Relaxed surfaces of PSbAl2 (P-4m2)

Miller indices refer to the conventional cell with roughly a = 4.1 Å, c = 5.8 Å. A slab's termination, or an adsorbate's site, needn't be the most stable one. Unless it was free, the lattice is the bulk crystal's, which may come from another functional.

A (100) slab (8 Al, 4 P and 4 Sb atoms), relaxed in r2SCAN+rVV10 with the first 8 atoms held:
16
Lattice="4.1017 0 0 0 5.8227 0 0 0 28.6358" pbc="T T F"
P 0 0 11.242
Al 2.051 1.294 11.242
Sb 2.051 2.911 13.292
Al 0 4.529 13.292
P 0 0 15.343
Al 2.051 1.294 15.343
Sb 2.051 2.911 17.394
Al 0 4.529 17.394
P 0 5.648 7.105
Al 2.051 0.907 7.52
Sb 2.051 2.926 9.145
Al 0 4.543 9.194
P 0 0.052 19.377
Al 2.051 1.37 19.581
Al 0 4.044 20.863
Sb 2.051 2.786 21.855

A (112) slab (14 Al, 7 P and 7 Sb atoms), relaxed in r2SCAN+rVV10:
28
Lattice="5.8006 0 0 0 8.219 0 0 0 26.8366" pbc="T T F"
Sb 3.049 2.149 6.838
P 2.921 6.033 7.257
Al 1.984 8.117 7.699
Al 1.654 4.15 7.8
Al 4.306 6.018 9.174
Sb 5.701 0.032 9.257
Al 4.18 2.191 9.271
P 5.7 4.069 9.374
P 2.816 2.051 11.308
Al 1.396 4.009 11.289
Sb 2.849 6.2 11.373
Al 1.338 0.129 11.47
Al 4.252 1.958 13.26
P 5.711 0.031 13.418
Sb 5.698 4.141 13.418
Al 4.252 6.323 13.576
Al 1.338 8.153 15.367
Sb 2.849 2.082 15.464
Al 1.396 4.273 15.548
P 2.816 6.23 15.529
P 5.7 4.213 17.462
Sb 5.701 0.031 17.58
Al 4.18 6.091 17.565
Al 4.306 2.263 17.662
Al 1.654 4.131 19.037
Al 1.984 0.165 19.138
P 2.921 2.248 19.58
Sb 3.049 6.133 19.998

A (113) slab (28 Al, 14 P and 14 Sb atoms), relaxed in r2SCAN+rVV10:
56
Lattice="5.8006 0 0 0 20.939 0 0 0 25.5713" pbc="T T F"
Sb 5.143 19.657 7.303
P 3.183 13.45 7.797
P 5.687 3.011 7.9
Al 4.396 1.099 8.258
Sb 5.743 7.509 8.387
Al 2.237 11.383 8.547
Al 2.282 15.415 8.577
Al 4.763 5.06 8.678
Sb 3.104 18.031 8.653
Al 4.024 9.468 9.235
Al 1.167 19.778 9.328
P 0.066 11.163 9.528
P 2.611 0.744 9.723
Al 4.613 13.181 9.673
Al 1.277 2.742 9.805
Sb 0.15 15.465 10.162
Sb 2.679 4.93 10.254
Al 1.13 7.064 10.765
Al 4.39 17.508 10.933
P 2.737 8.819 11.22
P 5.789 19.368 11.363
Al 4.241 0.324 11.533
Al 1.385 10.764 11.498
Sb 2.97 12.914 11.796
Sb 5.642 2.491 11.978
Al 1.512 15.013 12.392
Al 4.132 4.621 12.475
P 5.636 6.477 12.786
P 2.941 16.946 12.786
Al 4.132 8.333 13.096
Al 1.512 18.88 13.179
Sb 5.642 10.462 13.594
Sb 2.97 0.04 13.775
Al 4.241 12.629 14.038
Al 1.385 2.19 14.073
P 5.789 14.524 14.209
P 2.737 4.135 14.351
Al 4.39 16.385 14.639
Al 1.13 5.889 14.806
Sb 2.679 8.024 15.317
Sb 0.15 18.427 15.409
Al 1.277 10.212 15.766
P 2.611 12.21 15.848
Al 4.613 20.711 15.898
P 0.066 1.79 16.043
Al 1.167 14.114 16.243
Al 4.024 3.486 16.336
Al 4.763 7.894 16.893
Sb 3.104 15.862 16.918
Al 2.237 1.57 17.024
Al 2.282 18.477 16.995
Sb 5.743 5.444 17.184
Al 4.396 11.855 17.314
P 5.687 9.943 17.671
P 3.183 20.442 17.774
Sb 5.143 14.236 18.269

A (110) slab (10 Al, 5 P and 5 Sb atoms), relaxed in r2SCAN+rVV10:
20
Lattice="5.8006 0 0 0 5.8227 0 0 0 28.7815" pbc="T T F"
Sb 0.251 2.685 8.263
P 2.791 0.116 8.766
Al 4.039 4.086 8.843
Al 4.502 1.273 9.997
Al 1.31 4.539 10.024
Sb 2.93 2.932 11.428
P 5.8 0.002 11.574
Al 1.51 1.265 12.924
Al 4.36 4.525 12.961
P 2.934 0 14.391
Sb 0.069 2.911 14.391
Al 4.36 1.298 15.82
Al 1.51 4.558 15.857
P 5.8 5.821 17.207
Sb 2.93 2.891 17.354
Al 1.31 1.284 18.757
Al 4.502 4.55 18.785
Al 4.039 1.737 19.939
P 2.791 5.707 20.015
Sb 0.251 3.137 20.519
